Relaxed structures: Im-3m Li(110) on P21/m Ta2Se3(10-1)

8 cells of Li(110) on 2 of Ta2Se3(10-1), with [001] along [010]; the film is strained by +0.9% and −1.7% in the plane and +0.7% along its normal. The learned potential PET-MAD placed the film on the substrate, for up to three pairs of terminations. DFT then relaxed up to 6 Å on each side of the interface, with the rest of the substrate held and the rest of the film rigid, and the same atoms of each slab alone.

The interface (Li40Se24Ta16), relaxed in r2SCAN+rVV10:
80
Lattice="6.8299 0 0 0 9.912 0 0 0 34.56" pbc="T T F"
Se 2.565 6.409 6.79
Se 5.98 6.409 6.79
Se 0.859 9.642 6.921
Se 4.274 9.642 6.921
Se 0.859 3.419 7.216
Se 4.274 3.419 7.216
Ta 2.567 1.585 7.738
Ta 5.982 1.585 7.738
Ta 2.563 8.292 8.505
Ta 5.978 8.292 8.505
Ta 0.856 5.808 8.616
Ta 4.271 5.808 8.616
Ta 0.857 2.616 9.755
Ta 4.272 2.616 9.755
Se 2.566 0.7 10.082
Se 5.981 0.7 10.082
Se 0.856 7.702 10.29
Se 4.27 7.702 10.29
Se 2.566 4.604 10.39
Se 5.981 4.604 10.39
Se 4.274 2.486 12.725
Se 0.859 2.465 12.784
Se 2.569 9.268 12.801
Se 5.979 9.268 12.8
Se 0.86 6.343 13.084
Se 4.275 6.342 13.079
Ta 2.567 4.462 13.461
Ta 5.983 4.462 13.462
Ta 2.687 1.212 14.514
Ta 5.861 1.212 14.514
Ta 0.859 8.698 14.587
Ta 4.274 8.703 14.598
Ta 0.859 5.477 15.48
Ta 4.273 5.484 15.476
Se 2.578 3.617 16.005
Se 5.968 3.618 16.007
Se 2.559 7.394 16.221
Se 5.988 7.394 16.221
Se 0.859 0.666 16.329
Se 4.273 0.57 16.474
Li 0.859 3.586 17.946
Li 4.274 8.301 17.945
Li 0.858 8.367 17.895
Li 4.271 3.569 17.957
Li 2.521 1.137 18.181
Li 6.025 1.141 18.179
Li 2.552 5.881 18.168
Li 5.993 5.876 18.166
Li 2.56 3.543 20.496
Li 5.979 3.543 20.496
Li 0.855 6.056 20.583
Li 4.27 6.056 20.577
Li 0.854 1.111 20.688
Li 4.271 1.107 20.662
Li 2.552 8.543 20.656
Li 5.987 8.542 20.656
Li 2.562 1.102 23.219
Li 5.976 1.102 23.219
Li 0.854 3.58 23.219
Li 4.269 3.58 23.219
Li 2.562 6.058 23.219
Li 5.976 6.058 23.219
Li 0.854 8.536 23.219
Li 4.269 8.536 23.219
Li 0.854 1.087 25.649
Li 4.269 1.087 25.649
Li 2.562 3.565 25.649
Li 5.976 3.565 25.649
Li 0.854 6.043 25.649
Li 4.269 6.043 25.649
Li 2.562 8.521 25.649
Li 5.976 8.521 25.649
Li 2.559 1.101 28.025
Li 5.974 1.101 28.025
Li 0.852 3.579 28.025
Li 4.267 3.579 28.025
Li 2.559 6.057 28.025
Li 5.974 6.057 28.025
Li 0.852 8.535 28.025
Li 4.267 8.535 28.025

The strained slab of Im-3m Li(110) alone (Li40), relaxed in r2SCAN+rVV10:
40
Lattice="6.8299 0 0 0 9.912 0 0 0 23.04" pbc="T T F"
Li 2.558 1.102 6.716
Li 5.973 1.102 6.716
Li 0.85 3.58 6.716
Li 4.265 3.58 6.716
Li 2.558 6.058 6.716
Li 5.973 6.058 6.716
Li 0.85 8.536 6.716
Li 4.265 8.536 6.716
Li 0.853 1.091 9.091
Li 4.268 1.091 9.091
Li 2.56 3.569 9.091
Li 5.975 3.569 9.091
Li 0.853 6.047 9.091
Li 4.268 6.047 9.091
Li 2.56 8.525 9.091
Li 5.975 8.525 9.091
Li 2.56 1.102 11.517
Li 5.975 1.102 11.517
Li 0.853 3.58 11.517
Li 4.268 3.58 11.517
Li 2.56 6.058 11.517
Li 5.975 6.058 11.517
Li 0.853 8.536 11.517
Li 4.268 8.536 11.517
Li 0.853 1.086 13.947
Li 4.268 1.086 13.947
Li 2.56 3.564 13.947
Li 5.975 3.564 13.947
Li 0.853 6.042 13.947
Li 4.268 6.042 13.947
Li 2.56 8.52 13.947
Li 5.975 8.52 13.947
Li 2.558 1.1 16.324
Li 5.973 1.1 16.324
Li 0.85 3.578 16.324
Li 4.265 3.578 16.324
Li 2.558 6.056 16.324
Li 5.973 6.056 16.324
Li 0.85 8.534 16.324
Li 4.265 8.534 16.324
